Relaxed structures: Im-3m Na(100) on P21/c MoO2(010)

5 cells of Na(100) on 3 of MoO2(010), with [01-1] along [001]; the film is strained by −2.9% and −4.8% in the plane and +6.4% along its normal. The learned potential PET-MAD placed the film on the substrate, for up to three pairs of terminations. DFT then relaxed up to 6 Å on each side of the interface, with the rest of the substrate held and the rest of the film rigid, and the same atoms of each slab alone.

The interface (Mo30Na30O60), relaxed in r2SCAN+rVV10:
120
Lattice="2.8352 4.8711 0 -13.7662 4.8711 0 0 0 38.4" pbc="T T F"
O -13.605 4.881 6.936
O -8.071 4.881 6.936
O -2.537 4.881 6.936
O -6.389 2.703 7.229
O -0.855 2.703 7.229
O -9.087 7.574 7.229
Mo -0.628 1.095 8.282
Mo -8.861 5.966 8.282
Mo -3.327 5.966 8.282
Mo -7.501 3.765 8.379
Mo -1.967 3.765 8.379
Mo -10.199 8.637 8.379
O -2.299 1.939 9.148
O -10.531 6.81 9.148
O -4.997 6.81 9.148
O -9.241 4.236 9.213
O -3.707 4.236 9.213
O 1.826 4.236 9.213
O -5.081 1.832 9.605
O 0.453 1.832 9.605
O -7.78 6.703 9.605
O -11.867 4.432 9.676
O -6.333 4.432 9.676
O -0.8 4.432 9.676
Mo -3.473 1.383 10.698
Mo -11.706 6.254 10.698
Mo -6.172 6.254 10.698
Mo -4.78 3.479 10.759
Mo 0.754 3.479 10.759
Mo -7.478 8.35 10.759
O -10.13 5.311 11.639
O -4.597 5.311 11.639
O 0.937 5.311 11.639
O -3.148 3.035 11.753
O -11.38 7.906 11.753
O -5.846 7.906 11.753
O -6.026 2.874 12.146
O -0.492 2.874 12.146
O -12.81 5.456 12.059
O -7.276 5.456 12.059
O -1.742 5.456 12.059
O -8.725 7.745 12.146
Mo -0.669 1.039 13.101
Mo -8.901 5.91 13.101
Mo -3.368 5.91 13.101
Mo -7.563 3.832 13.177
Mo -2.03 3.832 13.177
Mo -10.262 8.703 13.177
O -2.228 1.98 14.104
O -10.467 6.848 14.104
O -4.931 6.85 14.108
O -9.212 4.27 14.182
O -3.675 4.27 14.184
O 1.855 4.269 14.179
O -5.101 1.815 14.54
O -7.809 6.684 14.549
O 0.426 1.808 14.554
O -11.889 4.415 14.675
O -6.354 4.414 14.672
O -0.811 4.413 14.662
Mo -3.457 1.383 15.524
Mo -11.685 6.26 15.526
Mo -6.159 6.262 15.521
Mo -4.731 3.478 15.566
Mo 0.805 3.482 15.566
Mo -7.434 8.354 15.571
O -3.094 3.028 16.642
O -4.583 5.348 16.591
O -10.104 5.352 16.6
O 0.972 5.354 16.589
O -11.318 7.913 16.627
O -5.792 7.914 16.633
O -5.827 2.959 17.192
O -0.295 2.973 17.198
O -1.659 5.52 17.163
O -7.158 5.559 17.241
O -8.532 7.826 17.189
O -12.68 5.57 17.265
Mo -0.727 1.183 17.903
Mo -8.958 6.047 17.912
Mo -3.421 6.039 17.874
Mo -7.521 3.705 17.964
Mo -1.989 3.703 17.966
Mo -10.218 8.576 17.971
O -1.605 2.261 19.333
O -9.854 7.148 19.335
O -4.354 7.122 19.291
O -8.289 4.883 19.389
O -2.837 4.87 19.358
O 2.78 4.866 19.411
Na -11.88 6.211 19.703
Na -6.356 6.205 19.853
Na 0.854 5.146 20.585
Na -3.065 6.63 21.027
Na -2.574 3.425 21.063
Na -9.983 8.254 21.382
Na -8.771 4.445 21.576
Na 0.106 2.174 22.861
Na -5.105 4.781 23.149
Na -0.912 5.848 23.507
Na -7.635 6.766 24.435
Na -11.037 5.447 24.483
Na 1.915 4.327 24.819
Na -6.718 2.592 24.929
Na -2.446 3.492 25.182
Na 0.023 2.066 27.318
Na -8.803 4.015 27.318
Na -4.916 4.989 27.318
Na -1.029 5.963 27.318
Na -9.856 7.912 27.318
Na -6.343 2.542 29.532
Na -2.455 3.516 29.532
Na 1.432 4.49 29.532
Na -11.282 5.465 29.532
Na -7.395 6.439 29.532
Na 0.016 2.058 31.779
Na -8.811 4.006 31.779
Na -4.924 4.98 31.779
Na -1.036 5.954 31.779
Na -9.863 7.903 31.779

The strained slab of Im-3m Na(100) alone (Na30), relaxed in r2SCAN+rVV10:
30
Lattice="2.8352 4.8711 0 -13.7662 4.8711 0 0 0 25.6" pbc="T T F"
Na -6.388 2.534 7.146
Na -2.5 3.508 7.146
Na 1.387 4.483 7.146
Na -11.327 5.457 7.146
Na -7.44 6.431 7.146
Na -0.032 2.049 9.433
Na -8.859 3.998 9.433
Na -4.971 4.972 9.433
Na -1.084 5.946 9.433
Na -9.911 7.894 9.433
Na -6.389 2.538 11.667
Na -2.502 3.512 11.667
Na 1.385 4.486 11.667
Na -11.329 5.461 11.667
Na -7.441 6.435 11.667
Na -0.03 2.053 13.923
Na -8.857 4.002 13.923
Na -4.969 4.976 13.923
Na -1.082 5.95 13.923
Na -9.909 7.899 13.923
Na -6.396 2.529 16.136
Na -2.508 3.503 16.136
Na 1.379 4.477 16.136
Na -11.335 5.452 16.136
Na -7.448 6.426 16.136
Na -0.037 2.044 18.384
Na -8.864 3.993 18.384
Na -4.977 4.967 18.384
Na -1.09 5.941 18.384
Na -9.916 7.89 18.384
